Relaxed crystal structures

Ru3IrB4 (P-6m2), relaxed in r2SCAN:
{"group": "P-6m2", "cell": {"a": 5.783, "c": 2.813}, "sites": [["Ir", "1a", 0, 0, 0], ["Ru", "3j", 0.5003, 0.4997, 0], ["B", "1f", "2/3", "1/3", 0.5], ["B", "3k", 0.1711, 0.8289, 0.5]]}

Pt3Ru2IrO12 (Cmmm), relaxed in r2SCAN:
{"group": "Cmmm", "cell": {"a": 6.398, "b": 6.401, "c": 9.44}, "sites": [["Ir", "2a", 0, 0, 0], ["Ru", "4k", 0, 0, 0.3342], ["Pt", "2c", 0.5, 0, 0.5], ["Pt", "4l", 0, 0.5, 0.1669], ["O", "4g", 0.3042, 0, 0], ["O", "8o", 0.3061, 0, 0.3331], ["O", "4j", 0, 0.1886, 0.5], ["O", "8n", 0, 0.1893, 0.1681]]}

RuIr3 (R-3m), relaxed in r2SCAN:
{"group": "R-3m", "cell": {"a": 2.705, "c": 26.571}, "sites": [["Ru", "3a", 0, 0, 0], ["Ir", "3b", 0, 0, 0.5], ["Ir", "6c", 0, 0, 0.2513]]}

Li2Pt6Ru3IrO12 (P312), relaxed in r2SCAN:
{"group": "P312", "cell": {"a": 4.967, "c": 12.451}, "sites": [["Li", "1a", 0, 0, 0], ["Li", "1b", 0, 0, 0.5], ["Ru", "1c", "1/3", "2/3", 0], ["Ru", "1e", "2/3", "1/3", 0], ["Ru", "1d", "1/3", "2/3", 0.5], ["Ir", "1f", "2/3", "1/3", 0.5], ["Pt", "6l", 0.3375, -0.0003, 0.2498], ["O", "6l", 0.334, 0, 0.09], ["O", "6l", 0.3285, -0.0048, 0.4101]]}

Li2Ag6Ru3IrO12 (P312), relaxed in r2SCAN:
{"group": "P312", "cell": {"a": 5.187, "c": 12.675}, "sites": [["Li", "1a", 0, 0, 0], ["Li", "1b", 0, 0, 0.5], ["Ru", "1c", "1/3", "2/3", 0], ["Ru", "1e", "2/3", "1/3", 0], ["Ru", "1d", "1/3", "2/3", 0.5], ["Ir", "1f", "2/3", "1/3", 0.5], ["Ag", "6l", 0.3374, -0.0001, 0.2499], ["O", "6l", 0.3492, 0.0002, 0.0838], ["O", "6l", 0.3466, -0.0044, 0.4159]]}

RuIr2B2 (P63/mmc), relaxed in r2SCAN:
{"group": "P6_3/mmc", "cell": {"a": 2.83, "c": 16.112}, "sites": [["Ru", "2c", "1/3", "2/3", 0.25], ["Ir", "4f", "1/3", "2/3", 0.0734], ["B", "4f", "2/3", "1/3", 0.159]]}

CuPt2Ru2IrO12 (Cmmm), relaxed in r2SCAN:
{"group": "Cmmm", "cell": {"a": 6.33, "b": 6.385, "c": 9.381}, "sites": [["Ir", "2a", 0, 0, 0], ["Ru", "4k", 0, 0, 0.3375], ["Cu", "2c", 0.5, 0, 0.5], ["Pt", "4l", 0, 0.5, 0.1691], ["O", "4g", 0.3051, 0, 0], ["O", "8o", 0.3009, 0, 0.333], ["O", "4j", 0, 0.1915, 0.5], ["O", "8n", 0, 0.1898, 0.1681]]}

MgPt2Ru2IrO12 (Cmmm), relaxed in r2SCAN:
{"group": "Cmmm", "cell": {"a": 6.339, "b": 6.431, "c": 9.387}, "sites": [["Ir", "2a", 0, 0, 0], ["Ru", "4k", 0, 0, 0.336], ["Mg", "2c", 0.5, 0, 0.5], ["Pt", "4l", 0, 0.5, 0.1692], ["O", "4g", 0.3048, 0, 0], ["O", "8o", 0.2991, 0, 0.3323], ["O", "4j", 0, 0.1856, 0.5], ["O", "8n", 0, 0.1897, 0.1672]]}

Mg2Pt2Ru3IrO16 (Imm2), relaxed in r2SCAN:
{"group": "Imm2", "cell": {"a": 6.354, "b": 6.477, "c": 12.399}, "sites": [["Ir", "2a", 0, 0, 0.001], ["Ru", "2a", 0, 0, 0.2499], ["Ru", "2a", 0, 0, 0.4999], ["Ru", "2a", 0, 0, 0.7484], ["Mg", "2b", 0, 0.5, 0.1239], ["Mg", "2b", 0, 0.5, 0.6254], ["Pt", "2b", 0, 0.5, 0.3745], ["Pt", "2b", 0, 0.5, 0.875], ["O", "4c", 0.3014, 0, 0.9993], ["O", "4c", 0.2962, 0, 0.2519], ["O", "4c", 0.3025, 0, 0.4982], ["O", "4c", 0.2962, 0, 0.7511], ["O", "4d", 0, 0.1843, 0.126], ["O", "4d", 0, 0.1825, 0.6229], ["O", "4d", 0, 0.1935, 0.376], ["O", "4d", 0, 0.1901, 0.8745]]}

LiMgPt2Ru3IrO16 (Imm2), relaxed in r2SCAN:
{"group": "Imm2", "cell": {"a": 6.314, "b": 6.491, "c": 12.332}, "sites": [["Ir", "2a", 0, 0, 0.0012], ["Ru", "2a", 0, 0, 0.2493], ["Ru", "2a", 0, 0, 0.4999], ["Ru", "2a", 0, 0, 0.747], ["Li", "2b", 0, 0.5, 0.1246], ["Mg", "2b", 0, 0.5, 0.6269], ["Pt", "2b", 0, 0.5, 0.3725], ["Pt", "2b", 0, 0.5, 0.8782], ["O", "4c", 0.3001, 0, 0.9985], ["O", "4c", 0.3014, 0, 0.2535], ["O", "4c", 0.2941, 0, 0.4989], ["O", "4c", 0.2949, 0, 0.7507], ["O", "4d", 0, 0.181, 0.1263], ["O", "4d", 0, 0.1853, 0.6242], ["O", "4d", 0, 0.1948, 0.3724], ["O", "4d", 0, 0.1914, 0.8758]]}

Cu2Pt2Ru3IrO16 (Imm2), relaxed in r2SCAN:
{"group": "Imm2", "cell": {"a": 6.281, "b": 6.374, "c": 12.486}, "sites": [["Ir", "2a", 0, 0, 0.0006], ["Ru", "2a", 0, 0, 0.2486], ["Ru", "2a", 0, 0, 0.5008], ["Ru", "2a", 0, 0, 0.7472], ["Cu", "2b", 0, 0.5, 0.1246], ["Cu", "2b", 0, 0.5, 0.6258], ["Pt", "2b", 0, 0.5, 0.3744], ["Pt", "2b", 0, 0.5, 0.8754], ["O", "4c", 0.3035, 0, 1.0001], ["O", "4c", 0.2996, 0, 0.2512], ["O", "4c", 0.2988, 0, 0.4992], ["O", "4c", 0.2984, 0, 0.75], ["O", "4d", 0, 0.1909, 0.1256], ["O", "4d", 0, 0.1911, 0.6248], ["O", "4d", 0, 0.1903, 0.3748], ["O", "4d", 0, 0.1898, 0.8741]]}

Mg3Pt3Ru4Ir2O24 (Immm), relaxed in r2SCAN:
{"group": "Immm", "cell": {"a": 6.329, "b": 6.446, "c": 18.742}, "sites": [["Ru", "4i", 0, 0, 0.0804], ["Ir", "4i", 0, 0, 0.2524], ["Ru", "4i", 0, 0, 0.4142], ["Mg", "2d", 0.5, 0, 0.5], ["Mg", "4j", 0.5, 0, 0.1666], ["Pt", "2b", 0, 0.5, 0.5], ["Pt", "4j", 0.5, 0, 0.3334], ["O", "8m", 0.297, 0, 0.0817], ["O", "8m", 0.3013, 0, 0.2509], ["O", "8m", 0.2969, 0, 0.4153], ["O", "4g", 0, 0.1869, 0], ["O", "8l", 0, 0.1886, 0.1665], ["O", "8l", 0, 0.1866, 0.3336], ["O", "4h", 0, 0.1888, 0.5]]}

Cu3Pt3Ru4Ir2O24 (Immm), relaxed in r2SCAN:
{"group": "Immm", "cell": {"a": 6.295, "b": 6.356, "c": 18.786}, "sites": [["Ru", "4i", 0, 0, 0.0814], ["Ir", "4i", 0, 0, 0.2516], ["Ru", "4i", 0, 0, 0.4152], ["Cu", "2d", 0.5, 0, 0.5], ["Cu", "4j", 0.5, 0, 0.1663], ["Pt", "2b", 0, 0.5, 0.5], ["Pt", "4j", 0.5, 0, 0.3335], ["O", "8m", 0.2989, 0, 0.0819], ["O", "8m", 0.303, 0, 0.2506], ["O", "8m", 0.298, 0, 0.4158], ["O", "4g", 0, 0.1914, 0], ["O", "8l", 0, 0.1892, 0.1662], ["O", "8l", 0, 0.1911, 0.3341], ["O", "4h", 0, 0.1893, 0.5]]}

Cu3Pt3Ru4Ir2O24 (Cmmm), relaxed in r2SCAN:
{"group": "Cmmm", "cell": {"a": 6.357, "b": 6.386, "c": 18.566}, "sites": [["Cu", "2a", 0, 0, 0], ["Ru", "4k", 0, 0, 0.1631], ["Ir", "4k", 0, 0, 0.3293], ["Pt", "2d", 0, 0, 0.5], ["Ru", "4l", 0, 0.5, 0.0826], ["Cu", "4l", 0, 0.5, 0.2455], ["Pt", "4l", 0, 0.5, 0.4138], ["O", "4g", 0.3048, 0, 0], ["O", "8o", 0.3014, 0, 0.1616], ["O", "8o", 0.303, 0, 0.3298], ["O", "4h", 0.3096, 0, 0.5], ["O", "8n", 0, 0.2034, 0.0868], ["O", "8n", 0, 0.1889, 0.246], ["O", "8n", 0, 0.1905, 0.4142]]}

Cu3Pt3Ru4Ir2O24 (P2), relaxed in r2SCAN:
{"group": "P2", "cell": {"a": 13.196, "b": 5.58, "c": 5.077, "beta": 88.53}, "sites": [["Cu", "1a", 0, 0.17, 0], ["Pt", "1b", 0, 0.8675, 0.5], ["Ru", "2e", 0.1656, 0.6604, 0.006], ["Ru", "2e", 0.1678, 0.3566, 0.4975], ["Pt", "2e", 0.3336, 0.1496, -0.0008], ["Cu", "2e", 0.334, 0.8517, 0.4995], ["Ir", "1c", 0.5, 0.6614, 0], ["Ir", "1d", 0.5, 0.3623, 0.5], ["O", "2e", 0.0908, 0.4025, 0.1857], ["O", "2e", 0.0882, 0.6204, 0.6786], ["O", "2e", 0.0797, 0.1231, 0.6711], ["O", "2e", 0.0816, 0.8937, 0.1642], ["O", "2e", 0.2444, 0.3957, 0.8224], ["O", "2e", 0.2431, 0.6146, 0.319], ["O", "2e", 0.2532, 0.1224, 0.3389], ["O", "2e", 0.2546, 0.8914, 0.8341], ["O", "2e", 0.4204, 0.4029, 0.1738], ["O", "2e", 0.4209, 0.6166, 0.6741], ["O", "2e", 0.4152, 0.121, 0.6652], ["O", "2e", 0.4162, 0.9006, 0.1732]]}
